Relaxed crystal structures

Cs2MoCl6 (I4/mmm), relaxed in r2SCAN+U+rVV10:
{"group": "I4/mmm", "cell": {"a": 7.103, "c": 10.527}, "sites": [["Cs", "4d", 0, 0.5, 0.25], ["Mo", "2a", 0, 0, 0], ["Cl", "4e", 0, 0, 0.2318], ["Cl", "8h", 0.2375, 0.2375, 0]]}

Cs3Mo2Cl9 (R3m), relaxed in r2SCAN+U+rVV10:
{"group": "R3m", "cell": {"a": 7.218, "c": 27.053}, "sites": [["Cs", "3a", 0, 0, 0.996], ["Cs", "3a", 0, 0, 0.2325], ["Cs", "3a", 0, 0, 0.7817], ["Mo", "3a", 0, 0, 0.3909], ["Mo", "3a", 0, 0, 0.509], ["Cl", "9b", 0.1607, 0.8393, 0.3419], ["Cl", "9b", 0.8408, 0.1592, 0.4498], ["Cl", "9b", 0.1635, 0.8365, 0.5561]]}

MoCl4 (P2/c), relaxed in r2SCAN+U+rVV10:
{"group": "P2/c", "cell": {"a": 6.256, "b": 6.956, "c": 6.194, "beta": 111.16}, "sites": [["Mo", "2e", 0, 0.1468, 0.25], ["Cl", "4g", 0.2228, 0.8749, 0.4937], ["Cl", "4g", 0.2553, 0.3569, 0.4854]]}

TiMoBr2Cl4 (C2), relaxed in r2SCAN+U+rVV10:
{"group": "C2", "cell": {"a": 6.231, "b": 11.227, "c": 6.217, "beta": 107.14}, "sites": [["Ti", "2a", 0, 0, 0], ["Mo", "2a", 0, 0.6638, 0], ["Br", "4c", 0.2305, 0.8329, 0.2515], ["Cl", "4c", 0.2449, 0.1525, 0.2357], ["Cl", "4c", 0.2506, 0.5091, 0.2323]]}

TiMoI2Cl4 (C2), relaxed in r2SCAN+U+rVV10:
{"group": "C2", "cell": {"a": 6.626, "b": 11.065, "c": 6.523, "beta": 96.35}, "sites": [["Ti", "2a", 0, 0, 0], ["Mo", "2a", 0, 0.669, 0], ["Cl", "4c", 0.1613, 0.8372, 0.2142], ["Cl", "4c", 0.1976, 0.1559, 0.1944], ["I", "4c", 0.1973, 0.5012, 0.2711]]}

TiMoBr2Cl4 (C2), relaxed in r2SCAN+U+rVV10:
{"group": "C2", "cell": {"a": 6.386, "b": 10.758, "c": 6.051, "beta": 90.51}, "sites": [["Ti", "2a", 0, 0, 0], ["Mo", "2a", 0, 0.6682, 0], ["Cl", "4c", 0.1487, 0.8364, 0.2337], ["Cl", "4c", 0.1753, 0.157, 0.2226], ["Br", "4c", 0.1729, 0.5009, 0.2524]]}

TiMoBr2Cl4 (C2/m), relaxed in r2SCAN+U+rVV10:
{"group": "C2/m", "cell": {"a": 6.305, "b": 10.953, "c": 12.722, "beta": 108.29}, "sites": [["Ti", "4g", 0, 0.164, 0], ["Mo", "4h", 0, 0.1629, 0.5], ["Cl", "4i", 0.2141, 0, 0.1142], ["Cl", "8j", 0.2594, 0.3219, 0.1128], ["Cl", "4i", 0.2259, 0, 0.6191], ["Br", "8j", 0.2453, 0.3309, 0.6269]]}

TiMoBr2Cl4 (P2/c), relaxed in r2SCAN+U+rVV10:
{"group": "P2/c", "cell": {"a": 6.417, "b": 10.781, "c": 6.353, "beta": 108.97}, "sites": [["Mo", "2e", 0, 0.0886, 0.25], ["Ti", "2e", 0, 0.4226, 0.25], ["Br", "4g", 0.2479, 0.9158, 0.4955], ["Cl", "4g", 0.2319, 0.2576, 0.4714], ["Cl", "4g", 0.23, 0.5709, 0.5041]]}
